Relaxed point defects in Cs2TeO4 (Pnma)

Each is one defect in a periodic cell, named by the atoms that it adds and removes. Nearby atoms may have rearranged, and its site needn't be the most stable one. Unless it was free, the lattice is the bulk crystal's, which may come from another functional.

One O vacancy (Cs24O47Te12), relaxed in r2SCAN+rVV10:
83
Lattice="-8.4685 6.5477 0 -16.937 13.0953 -11.5805 -16.937 -6.5477 0" pbc="T T T"
O -32.223 11.485 -10.804
O -23.727 11.455 -10.782
O -23.74 17.979 -10.777
O -29.577 8.19 -10.72
Te -27.758 8.197 -10.7
Te -27.791 14.719 -10.664
O -29.609 14.774 -10.709
Cs -32.484 14.748 -10.578
Cs -24.004 14.709 -10.554
O -21.089 14.679 -10.587
Te -19.27 14.733 -10.561
Cs -32.417 8.194 -10.506
O -27.136 6.706 -9.857
O -27.134 9.682 -9.848
O -18.678 9.651 -9.815
O -27.204 13.235 -9.786
O -35.62 9.667 -9.676
O -18.616 13.271 -9.687
Cs -29.624 4.995 -9.094
Cs -29.642 11.386 -9.099
Cs -21.123 11.453 -9.124
Cs -25.334 5.023 -8.232
Cs -25.389 11.448 -8.227
Cs -16.849 11.352 -8.223
O -22.873 6.746 -7.555
O -31.459 6.743 -7.521
O -31.469 9.62 -7.522
O -14.365 9.626 -7.52
O -22.952 9.704 -7.535
O -22.943 13.22 -7.511
Cs -19.787 8.184 -6.777
Cs -11.401 8.203 -6.752
O -25.367 8.141 -6.674
Te -32.252 8.179 -6.651
Cs -28.433 8.18 -6.745
Te -23.546 8.202 -6.689
Te -15.061 8.176 -6.663
O -16.88 8.262 -6.663
O -19.519 4.907 -6.559
O -19.533 11.471 -6.55
O -28.001 4.908 -6.548
O -22.842 1.63 -5.044
O -25.452 4.735 -4.971
O -22.84 8.214 -5.004
O -14.365 8.16 -4.974
O -16.99 11.668 -4.966
Cs -22.561 4.832 -4.851
Te -27.266 4.85 -4.877
Te -18.811 4.917 -4.876
O -16.99 4.922 -4.902
Te -10.335 4.978 -4.876
Cs -14.103 4.907 -4.764
Cs -31.029 4.999 -4.833
O -27.908 3.352 -4.061
O -19.344 -0.224 -3.955
O -19.43 3.443 -4.001
O -10.86 3.486 -3.972
O -19.426 6.411 -4.033
O -10.999 6.459 -4.045
Cs -16.981 1.656 -3.353
Cs -16.981 8.164 -3.324
Cs -25.415 1.637 -3.226
Cs -21.233 1.628 -2.479
Cs -12.745 1.64 -2.449
Cs -12.741 8.202 -2.368
O -15.205 -0.137 -1.768
O -23.639 3.443 -1.754
O -15.185 3.437 -1.758
O -23.647 -0.169 -1.732
O -6.764 3.413 -1.738
O -15.195 6.405 -1.73
Cs -18.327 -1.627 -0.96
Cs -9.868 -1.636 -0.997
Te -23.043 -1.664 -0.885
O -21.224 -1.706 -0.87
Te -14.567 -1.61 -0.904
O -12.748 -1.589 -0.865
Te -14.564 4.915 -0.891
O -12.744 4.929 -0.883
Cs -9.857 4.899 -0.948
O -18.595 1.649 -0.809
O -10.131 1.607 -0.762
O -18.571 -4.894 -0.669
